Relaxed structures: R-3c Al2O3(0001) on Fm-3m GeTe(111)

3 cells of Al2O3(0001) on 4 of GeTe(111), with [1-100] along [01-1]; the film is strained by +2.2% and +2.2% in the plane and −0.9% along its normal. The learned potential PET-MAD placed the film on the substrate, for up to three pairs of terminations. DFT then relaxed up to 6 Å on each side of the interface, with the rest of the substrate held and the rest of the film rigid, and the same atoms of each slab alone.

The strained slab of R-3c Al2O3(0001) alone (48 Al and 72 O atoms), relaxed in r2SCAN+rVV10:
120
Lattice="4.2036 7.2808 0 -8.4071 0 0 0 0 28.8" pbc="T T F"
Al -7.372 0.829 6.826
Al -3.169 3.256 6.826
Al 1.035 5.682 6.826
O -0.458 0.013 6.913
O -3.129 0.102 6.913
O -4.662 2.44 6.912
O -1.716 2.37 6.912
O 1.075 2.529 6.912
O 2.488 4.797 6.913
O -0.459 4.867 6.913
O -3.128 4.956 6.912
O -1.716 7.224 6.912
Al -4.57 0.829 7.75
Al -0.367 3.255 7.75
Al -4.57 5.682 7.75
Al -1.768 0.829 8.025
Al -5.971 3.255 8.025
Al -1.768 5.683 8.025
O -5.879 1.573 9.03
O -3.271 1.589 9.03
O -0.357 1.75 9.03
O -1.675 4 9.03
O 0.932 4.016 9.029
O -4.561 4.177 9.03
O -3.271 6.443 9.03
O 2.528 6.427 9.029
O -0.356 6.604 9.029
Al -7.372 0.828 9.903
Al -3.169 3.255 9.902
Al 1.034 5.682 9.903
Al -4.57 0.828 10.359
Al -0.366 3.255 10.359
Al -4.57 5.682 10.359
O -6.089 0.085 11.192
O -0.25 0.088 11.192
O 1.035 2.311 11.193
O -4.453 2.515 11.192
O -1.886 2.512 11.192
O -3.168 4.738 11.193
O -0.25 4.942 11.192
O 2.318 4.939 11.192
O 1.035 7.165 11.193
Al -1.768 0.828 12.01
Al -5.971 3.255 12.01
Al -1.768 5.682 12.01
Al -7.372 0.828 12.515
Al -3.169 3.255 12.515
Al 1.035 5.682 12.515
O -3.052 1.569 13.332
O -0.484 1.57 13.331
O -5.97 1.773 13.33
O -4.688 3.997 13.331
O 1.152 3.996 13.332
O -1.766 4.2 13.33
O -3.052 6.423 13.332
O -0.484 6.423 13.331
O 2.437 6.627 13.33
Al -4.57 0.827 14.148
Al -0.366 3.254 14.148
Al -4.57 5.681 14.148
Al -1.767 0.828 14.654
Al -5.971 3.255 14.654
Al -1.767 5.682 14.654
O -5.854 0.088 15.469
O -3.287 0.085 15.469
O -4.569 2.311 15.47
O -1.651 2.515 15.469
O 0.917 2.512 15.469
O -0.366 4.738 15.47
O -3.287 4.939 15.469
O 2.553 4.942 15.469
O 3.838 7.165 15.47
Al -7.372 0.828 16.287
Al -3.169 3.255 16.287
Al 1.035 5.682 16.287
Al -4.57 0.828 16.792
Al -0.366 3.255 16.792
Al -4.57 5.682 16.792
O -6.089 1.57 17.608
O -0.249 1.569 17.609
O -3.167 1.773 17.607
O -4.453 3.996 17.609
O -1.885 3.997 17.608
O 1.036 4.2 17.607
O -0.249 6.423 17.609
O 2.318 6.423 17.608
O -3.167 6.627 17.607
Al -1.767 0.828 18.436
Al -5.971 3.255 18.436
Al -1.767 5.681 18.436
Al -7.372 0.828 18.903
Al -3.168 3.255 18.903
Al 1.035 5.681 18.903
O -3.067 0.068 19.77
O -0.459 0.082 19.769
O -1.776 2.335 19.77
O -4.663 2.509 19.769
O 1.136 2.495 19.77
O 2.428 4.762 19.77
O -3.067 4.922 19.77
O -0.459 4.936 19.769
O -1.776 7.189 19.77
Al -4.57 0.829 20.765
Al -0.366 3.256 20.765
Al -4.57 5.683 20.765
Al -1.768 0.829 21.04
Al -5.971 3.256 21.04
Al -1.768 5.683 21.04
O -5.879 1.643 21.885
O -3.21 1.557 21.885
O -0.415 1.714 21.883
O 0.994 3.984 21.885
O -4.619 4.141 21.883
O -1.676 4.07 21.885
O -3.21 6.411 21.885
O 2.528 6.497 21.885
O -0.415 6.567 21.883
Al -7.371 0.829 22.031
Al -3.168 3.256 22.031
Al 1.036 5.683 22.031
